Relaxed structures: TiN(001) on Ta-ended TaN(0001) (tungsten carbide structure)

The metal film is strained to fit the substrate, and the learned potential PET-MAD placed it. DFT then relaxed the substrate's upper half and the film's two nearest planes, with the rest of the film rigid.

The substrate's slab alone (36 N and 36 Ta atoms), relaxed in r2SCAN+rVV10:
72
Lattice="4.3947 7.6119 0 -10.2544 2.5373 0 0 0 26.688" pbc="T T F"
N -1.464 0.846 5.5
N -8.789 3.384 5.5
N -5.859 3.383 5.5
N -2.929 3.383 5.5
N 0.001 3.383 5.5
N -7.324 5.921 5.5
N -4.394 5.921 5.5
N -1.464 5.921 5.5
N 1.466 5.921 5.5
N -5.859 8.458 5.5
N -2.929 8.458 5.5
N 0.001 8.458 5.5
Ta 0 0 6.539
Ta -7.324 2.537 6.539
Ta -4.395 2.537 6.539
Ta -1.465 2.537 6.539
Ta 1.465 2.537 6.539
Ta -5.859 5.074 6.539
Ta -2.93 5.074 6.539
Ta 0 5.074 6.539
Ta 2.93 5.074 6.539
Ta -4.395 7.612 6.539
Ta -1.465 7.612 6.539
Ta 1.465 7.612 6.539
N -1.465 0.846 8.089
N -8.79 3.383 8.089
N -5.86 3.383 8.089
N -2.93 3.383 8.089
N 0 3.383 8.089
N -7.325 5.92 8.089
N -4.395 5.92 8.089
N -1.465 5.92 8.089
N 1.465 5.92 8.089
N -5.86 8.458 8.089
N -2.93 8.458 8.089
N 0 8.458 8.089
Ta 0 -0.001 9.496
Ta -7.325 2.537 9.496
Ta -4.395 2.537 9.496
Ta -1.465 2.537 9.496
Ta 1.465 2.537 9.496
Ta -5.86 5.074 9.496
Ta -2.93 5.074 9.496
Ta 0 5.074 9.496
Ta 2.93 5.074 9.496
Ta -4.395 7.611 9.496
Ta -1.465 7.611 9.496
Ta 1.465 7.611 9.496
N -1.465 0.846 10.913
N -8.79 3.383 10.913
N -5.86 3.383 10.913
N -2.93 3.383 10.913
N 0 3.383 10.913
N -7.325 5.921 10.913
N -4.395 5.921 10.913
N -1.465 5.921 10.913
N 1.464 5.921 10.913
N -5.86 8.458 10.913
N -2.93 8.458 10.913
N 0 8.458 10.913
Ta -7.327 2.534 12.368
Ta -4.397 2.534 12.368
Ta -1.468 2.534 12.368
Ta 1.462 2.534 12.368
Ta -5.862 5.071 12.368
Ta -2.932 5.071 12.368
Ta -0.003 5.071 12.368
Ta 2.927 5.071 12.368
Ta -4.397 7.609 12.368
Ta -1.468 7.609 12.368
Ta 1.462 7.609 12.368
Ta 4.392 7.609 12.368

The strained film alone (40 N and 40 Ti atoms), relaxed in r2SCAN+rVV10:
80
Lattice="4.3947 7.6119 0 -10.2544 2.5373 0 0 0 26.688" pbc="T T F"
N -2.223 1.166 14.654
N 0.706 2.181 14.654
N -5.886 2.942 14.654
N -2.956 3.957 14.654
N -0.026 4.972 14.654
N -6.618 5.733 14.654
N 2.904 5.987 14.654
N -3.688 6.748 14.654
N -0.758 7.763 14.654
N -4.421 9.539 14.654
Ti -0.392 0.278 14.808
Ti -4.055 2.054 14.808
Ti -1.125 3.069 14.808
Ti -7.717 3.83 14.808
Ti 1.805 4.084 14.808
Ti -4.787 4.845 14.808
Ti -1.857 5.86 14.808
Ti 1.073 6.875 14.808
Ti -5.519 7.636 14.808
Ti -2.59 8.651 14.808
N -0.392 0.278 16.799
Ti -2.223 1.166 16.817
N -4.054 2.054 16.799
Ti 0.707 2.181 16.817
Ti -5.885 2.942 16.817
N -1.124 3.069 16.799
N -7.716 3.83 16.799
Ti -2.956 3.957 16.817
N 1.805 4.084 16.799
N -4.787 4.845 16.799
Ti -0.026 4.972 16.817
Ti -6.618 5.733 16.817
N -1.857 5.86 16.799
Ti 2.904 5.987 16.817
Ti -3.688 6.748 16.817
N 1.073 6.875 16.799
N -5.519 7.636 16.799
Ti -0.758 7.763 16.817
N -2.589 8.651 16.799
Ti -4.42 9.539 16.817
Ti -0.393 0.277 18.928
N -2.224 1.165 18.928
Ti -4.056 2.053 18.928
N 0.705 2.18 18.928
N -5.887 2.941 18.928
Ti -1.126 3.068 18.928
Ti -7.718 3.829 18.928
N -2.957 3.956 18.928
Ti 1.804 4.083 18.928
Ti -4.788 4.844 18.928
N -0.027 4.971 18.928
N -6.619 5.732 18.928
Ti -1.858 5.859 18.928
N 2.903 5.986 18.928
N -3.689 6.747 18.928
Ti 1.072 6.874 18.928
Ti -5.521 7.635 18.928
N -0.759 7.762 18.928
Ti -2.591 8.65 18.928
N -4.422 9.538 18.928
N -0.393 0.277 21.041
Ti -2.224 1.165 21.041
N -4.056 2.053 21.041
Ti 0.705 2.18 21.041
Ti -5.887 2.941 21.041
N -1.126 3.068 21.041
N -7.718 3.829 21.041
Ti -2.957 3.956 21.041
N 1.804 4.083 21.041
N -4.788 4.844 21.041
Ti -0.027 4.971 21.041
Ti -6.619 5.732 21.041
N -1.858 5.859 21.041
Ti 2.903 5.986 21.041
Ti -3.689 6.747 21.041
N 1.072 6.874 21.041
N -5.521 7.635 21.041
Ti -0.759 7.762 21.041
N -2.591 8.65 21.041
Ti -4.422 9.538 21.041
